Relaxed point defects in SbP3Ga4 (P63mc)

Each is one defect in a periodic cell, named by the atoms that it adds and removes. Nearby atoms may have rearranged, and its site needn't be the most stable one. Unless it was free, the lattice is the bulk crystal's, which may come from another functional.

Ga in place of one P atom (Ga25P17Sb6, charge -1, atomic moments summing to 0.6 μB), relaxed in r2SCAN+rVV10:
48
Lattice="7.8924 0 -6.5123 -3.9462 6.835 -6.5123 3.9462 6.835 6.5123" pbc="T T T"
P 5.896 5.737 -9.782
P 3.983 9.064 -9.835
Ga 2.195 5.833 -7.496
Ga 3.966 8.848 -7.491
Ga 5.785 5.746 -7.397
Sb 7.876 4.541 -6.512
Sb 0.054 4.634 -6.498
P 3.934 4.561 -6.533
P 5.89 7.93 -6.503
Sb 3.907 11.285 -6.537
Ga 1.918 7.99 -6.446
Ga 6.037 1.073 -4.158
Ga 3.941 4.715 -4.16
Ga -2.049 7.924 -4.19
Ga 7.924 11.537 -4.174
Ga 2.164 7.898 -4.093
Ga 5.794 7.923 -4.13
Ga 0.037 4.602 -3.886
Ga 7.897 4.564 -3.911
Ga 3.953 11.371 -3.923
Sb 3.95 2.307 -3.253
P 5.887 5.723 -3.26
Sb 7.904 9.121 -3.253
P 5.974 12.53 -3.331
P 2.037 5.717 -3.187
Sb 0.039 9.105 -3.227
P 3.979 9.091 -3.18
Ga -0.061 2.116 -0.902
Ga 5.764 5.741 -0.88
Ga 9.959 5.723 -0.887
Ga 1.857 12.6 -0.896
Ga 2.077 5.797 -0.842
Ga 3.959 9.015 -0.826
Ga 3.884 2.305 -0.63
Ga -0.027 9.108 -0.641
Ga 7.87 9.092 -0.645
P 1.869 1.122 -0.043
P 3.895 4.621 0.009
P 5.875 7.927 0.007
P 9.858 7.913 -0.021
P 1.99 7.985 0.017
P 0.001 11.417 -0.023
Ga 3.968 4.689 2.376
Ga 2.105 7.91 2.378
Ga 5.822 7.917 2.37
P 5.906 5.722 3.246
P 3.957 9.09 3.239
P 2.02 5.712 3.252

Ga in place of one Sb atom (Ga25P18Sb5, charge -1, atomic moments summing to 0.6 μB), relaxed in r2SCAN+rVV10:
48
Lattice="7.8924 0 -6.5123 -3.9462 6.835 -6.5123 3.9462 6.835 6.5123" pbc="T T T"
P 2.026 5.724 -9.776
P 5.902 5.732 -9.768
P 3.965 9.092 -9.769
Ga 2.129 5.738 -7.403
Ga 5.973 5.73 -7.364
Ga 3.947 8.965 -7.405
P 5.986 1.155 -6.519
Ga 7.853 4.53 -6.483
P 4.002 4.592 -6.522
P -2.019 7.935 -6.522
P 2.003 7.934 -6.521
P 5.867 7.946 -6.51
P 7.872 11.43 -6.515
Ga -2.094 7.907 -4.152
Ga 6.069 1.088 -4.145
Ga 7.905 4.563 -4.084
Ga 3.969 4.708 -4.148
Ga 2.095 7.899 -4.146
Ga 5.808 7.899 -4.143
Ga 7.919 11.544 -4.139
Ga -0.004 4.552 -3.921
Ga 3.956 11.4 -3.908
Sb 3.958 2.282 -3.253
P 2.013 5.707 -3.271
P 5.903 5.714 -3.257
Sb 0.006 9.118 -3.251
P 3.952 9.07 -3.268
Sb 7.903 9.117 -3.254
Ga 1.951 5.688 -0.897
Ga 5.739 5.757 -0.898
Ga 9.974 5.801 -0.89
Ga 3.91 8.93 -0.898
Ga 1.84 12.593 -0.889
Ga 0.055 2.306 -0.848
Ga 3.927 2.253 -0.641
Ga -0.035 9.11 -0.639
Ga 7.894 9.107 -0.644
P 3.874 4.577 -0.002
Sb 7.858 4.566 -0.001
P 1.959 7.903 -0.007
P 5.861 7.94 -0.006
Sb 3.946 11.355 -0.017
Ga 3.941 4.708 2.374
Ga 2.109 7.898 2.372
Ga 5.797 7.922 2.367
P 5.89 5.723 3.246
P 2.006 5.717 3.26
P 3.955 9.074 3.257

Sb in place of one Ga atom (Ga47P36Sb13, charge +2), loosely relaxed in r2SCAN+rVV10:
96
Lattice="0 0 13.0246 11.8386 6.835 0 0 13.67 0" pbc="T T T"
Sb 0.004 4.554 0.002
P 2.001 7.959 0
P 9.89 7.953 0
Ga 3.953 4.776 2.335
Ga 7.954 11.505 2.341
Ga 1.772 14.681 2.334
Ga 9.799 14.693 2.341
Ga 2.085 7.904 2.363
Ga 5.788 7.911 2.359
Ga 9.977 7.913 2.364
Sb 6.001 14.765 2.385
Ga 11.821 18.361 2.358
Ga 0.011 4.549 2.601
Ga 7.896 4.633 2.591
Ga 3.878 11.352 2.592
Sb 3.747 2.38 3.334
P 2.007 5.721 3.265
P 5.884 5.727 3.27
P 9.911 5.732 3.264
Sb 0.001 9.117 3.276
P 3.939 9.061 3.266
Sb 7.881 9.107 3.275
P 11.831 9.073 3.267
P 5.966 12.433 3.3
P 1.92 12.537 3.271
P 9.849 12.538 3.268
P 8.013 15.959 3.3
Ga 2.094 5.771 5.64
Ga 5.796 5.768 5.644
Ga 9.998 5.772 5.637
Ga 3.946 8.964 5.638
Ga 11.832 8.973 5.642
Ga 1.845 12.598 5.645
Ga 9.751 12.595 5.641
Ga 6.043 12.589 5.708
Ga 7.91 15.814 5.707
Ga 0.006 9.113 5.883
Ga 7.891 9.106 5.883
Ga 3.94 2.278 5.966
P 1.923 1.111 6.529
Sb 0.004 4.555 6.518
P 3.943 4.602 6.526
Sb 7.897 4.575 6.524
P 2.006 7.953 6.518
P 5.878 7.952 6.519
P 9.895 7.952 6.518
Sb 3.931 11.379 6.524
P 7.903 11.422 6.524
P 5.954 14.79 6.523
P 9.841 14.775 6.526
P 11.834 18.262 6.518
Ga 1.835 1.061 8.902
Ga 3.944 4.707 8.899
Ga 2.092 7.904 8.887
Ga 5.789 7.905 8.889
Ga 9.981 7.903 8.888
Ga 7.9 11.525 8.896
Ga 6.041 14.737 8.909
Ga 9.748 14.731 8.898
Ga 11.831 18.365 8.887
Ga 0.004 4.555 9.121
Ga 7.895 4.566 9.128
Ga 3.939 11.385 9.128
Sb 3.94 2.278 9.765
P 2.007 5.72 9.766
P 5.889 5.716 9.762
P 9.902 5.718 9.768
Sb 0 9.113 9.768
P 3.943 9.073 9.768
Sb 7.887 9.107 9.769
P 11.831 9.076 9.765
P 1.937 12.542 9.762
P 5.955 12.544 9.763
P 9.838 12.545 9.762
P 7.896 15.913 9.762
Ga 2.082 5.783 12.13
Ga 5.798 5.774 12.121
Ga 9.996 5.774 12.133
Ga 3.944 8.962 12.132
Ga 11.817 8.978 12.128
Ga 6.045 12.536 12.125
Ga 1.842 12.59 12.121
Ga 9.756 12.591 12.121
Ga 7.952 15.839 12.124
Ga 3.863 2.324 12.361
Ga 0.012 9.121 12.367
Ga 7.89 9.097 12.368
P 5.923 14.806 12.885
P 1.909 1.106 13.01
P 3.938 4.618 13.012
Sb 7.891 4.574 13.02
P 5.877 7.951 13.02
Sb 3.931 11.382 13.021
P 7.907 11.419 13.01
P 9.845 14.775 13.01
P 11.833 18.265 13.02

Ga in place of one Sb atom (Ga49P36Sb11, charge -2), relaxed in r2SCAN+rVV10:
96
Lattice="0 0 13.0246 11.8386 6.835 0 0 13.67 0" pbc="T T T"
Sb 7.894 4.561 -0.001
P 5.881 7.953 -0.001
Sb 3.953 11.387 0
Ga 1.827 1.069 2.36
Ga 0 4.558 2.375
Ga 3.93 4.708 2.36
Ga 2.095 7.884 2.358
Ga 5.795 7.902 2.374
Ga 10.005 7.912 2.358
Ga 0 11.525 2.372
Ga 7.907 11.546 2.358
Ga 6.035 14.742 2.37
Ga 9.73 14.721 2.361
Ga 7.891 4.559 2.607
Ga 3.946 11.391 2.608
P 0.001 2.257 3.248
P 1.994 5.708 3.25
P 9.848 12.543 3.247
Sb 3.936 2.28 3.258
P 5.882 5.71 3.257
P 9.902 5.72 3.253
P 3.941 9.073 3.255
Sb 7.898 9.118 3.256
P 1.941 12.549 3.258
P 5.958 12.55 3.253
P 7.891 15.912 3.257
Sb 11.835 15.937 3.259
Ga 0.003 2.142 5.602
Ga 2.1 5.766 5.604
Ga 5.797 5.761 5.627
Ga 9.995 5.776 5.624
Ga 3.943 8.97 5.625
Ga 1.859 12.603 5.627
Ga 6.055 12.602 5.624
Ga 9.752 12.599 5.601
Ga 7.901 15.807 5.626
Ga 3.948 2.279 5.861
Ga 0.001 9.113 5.862
Ga 7.897 9.115 5.86
P 1.936 1.119 6.512
Sb 0.003 4.558 6.513
P 3.944 4.594 6.517
Sb 7.897 4.559 6.514
P 2.003 7.952 6.514
P 5.881 7.952 6.513
P 9.901 7.959 6.516
P 0.002 11.434 6.515
Sb 3.953 11.39 6.516
P 7.898 11.431 6.514
P 5.956 14.789 6.515
P 9.83 14.785 6.515
Ga 1.828 1.079 8.891
Ga 3.922 4.705 8.894
Ga 2.089 7.883 8.89
Ga 5.799 7.905 8.894
Ga 10.006 7.92 8.892
Ga 0 11.526 8.894
Ga 7.913 11.541 8.891
Ga 6.033 14.745 8.893
Ga 9.741 14.715 8.893
Ga 7.891 4.558 9.127
Ga 3.947 11.391 9.128
Ga 11.836 11.392 9.132
P 0.002 2.24 9.795
Sb 3.937 2.279 9.786
P 2.007 5.718 9.795
P 5.88 5.711 9.773
P 9.902 5.723 9.772
Sb -0.001 9.108 9.786
P 3.941 9.069 9.772
Sb 7.897 9.116 9.785
P 9.831 12.549 9.795
P 1.941 12.553 9.773
P 5.961 12.552 9.771
P 7.896 15.908 9.772
Ga 0.011 2.335 12.216
Ga 1.925 5.665 12.216
Ga 5.781 5.757 12.154
Ga 9.995 5.792 12.156
Ga 3.929 8.958 12.153
Ga 9.921 12.507 12.215
Ga 1.857 12.614 12.155
Ga 6.067 12.594 12.155
Ga 7.909 15.8 12.154
Ga 3.935 2.285 12.411
Ga 0 9.099 12.411
Ga 7.909 9.122 12.41
P 1.921 1.121 13.019
P 3.926 4.605 13.019
P 2.002 7.929 13.018
P 9.921 7.97 13.018
P 0.001 11.433 13.022
P 7.915 11.444 13.018
Ga 11.834 11.388 13.009
P 5.955 14.789 13.021
P 9.825 14.771 13.02
